Relaxed structures: Fm-3m SrS(100) on Pm-3m BaZrO3(100)

1 cell of SrS(100) on 1 of BaZrO3(100), with [01-1] along [010]; the film is strained by −1.5% and −1.5% in the plane and +0.7% along its normal. The learned potential PET-MAD placed the film on the substrate, for up to three pairs of terminations. DFT then relaxed up to 6 Å on each side of the interface, with the rest of the substrate held and the rest of the film rigid, and the same atoms of each slab alone.

The interface (5 Ba, 15 O, 6 S, 6 Sr and 5 Zr atoms), relaxed in r2SCAN+rVV10:
37
Lattice="4.1947 0 0 0 4.1947 0 0 0 50.4" pbc="T T F"
O 2.089 2.092 7.008
Ba 0.007 0.002 7.158
Zr 2.098 2.097 9.049
O 4.193 2.091 9.075
O 2.095 4.192 9.075
O 2.097 2.096 11.2
Ba 0 4.194 11.223
O 2.097 0 13.29
O 0 2.097 13.29
Zr 2.097 2.097 13.29
Ba 0 0 15.387
O 2.097 2.097 15.387
O 2.097 0 17.484
O 0 2.097 17.484
Zr 2.097 2.097 17.484
Ba 0 0 19.582
O 2.097 2.097 19.582
O 2.099 0 21.675
O 0.001 2.097 21.676
Zr 2.097 2.097 21.674
Ba 4.194 0 23.79
O 2.099 2.098 23.774
Zr 2.098 2.097 25.845
O 2.097 0.001 25.853
O 0.001 2.098 25.852
Sr 0.002 0 28.034
S 2.099 2.098 28.44
S 0.003 0 31.25
Sr 2.101 2.096 31.344
Sr 0.004 0 34.321
S 2.101 2.097 34.321
S 0.004 0 37.356
Sr 2.101 2.097 37.356
Sr 0.007 0.004 40.391
S 2.105 2.102 40.374
Sr 2.106 2.101 43.35
S 0.008 0.004 43.393

The strained slab of Fm-3m SrS(100) alone (6 S and 6 Sr atoms), relaxed in r2SCAN+rVV10:
12
Lattice="4.1947 0 0 0 4.1947 0 0 0 28.8" pbc="T T F"
S 2.11 2.104 6.842
Sr 0.012 0.004 6.888
Sr 2.104 2.103 9.848
S 0.008 0.007 9.865
Sr 0.005 0.001 12.887
S 2.102 2.099 12.887
S 0.005 0.001 15.922
Sr 2.102 2.099 15.922
S 2.106 2.104 18.94
Sr 0.009 0.005 18.957
Sr 2.107 2.102 21.915
S 0.01 0.006 21.958

The interface (5 Ba, 15 O, 6 S, 6 Sr and 5 Zr atoms), relaxed in r2SCAN+rVV10:
37
Lattice="4.1947 0 0 0 4.1947 0 0 0 50.4" pbc="T T F"
O 0.002 2.095 6.881
Zr 2.095 2.093 6.909
O 2.101 4.192 6.882
Ba 4.193 4.192 8.816
O 2.1 2.096 8.892
O 0.001 2.095 11.002
Zr 2.095 2.096 11.011
O 2.1 4.194 11.004
Ba 0 0 13.087
O 2.097 2.097 13.087
O 2.097 0 15.184
O 0 2.097 15.184
Zr 2.097 2.097 15.184
Ba 0 0 17.281
O 2.097 2.097 17.281
O 2.097 0 19.379
O 0 2.097 19.379
Zr 2.097 2.097 19.379
Ba 4.193 0.002 21.442
O 2.099 2.096 21.472
O 2.098 0 23.554
O 0 2.097 23.553
Zr 2.096 2.097 23.602
Ba 4.192 0.002 25.45
O 2.1 2.095 25.692
Sr 2.098 2.095 28.327
S 0 4.193 28.475
S 2.098 2.095 31.413
Sr 0.001 4.192 31.452
Sr 2.098 2.095 34.454
S 0.001 4.192 34.454
S 2.098 2.095 37.489
Sr 0.001 4.192 37.489
S 0.005 0.002 40.507
Sr 2.102 2.098 40.524
Sr 0.005 0 43.482
S 2.103 2.099 43.525
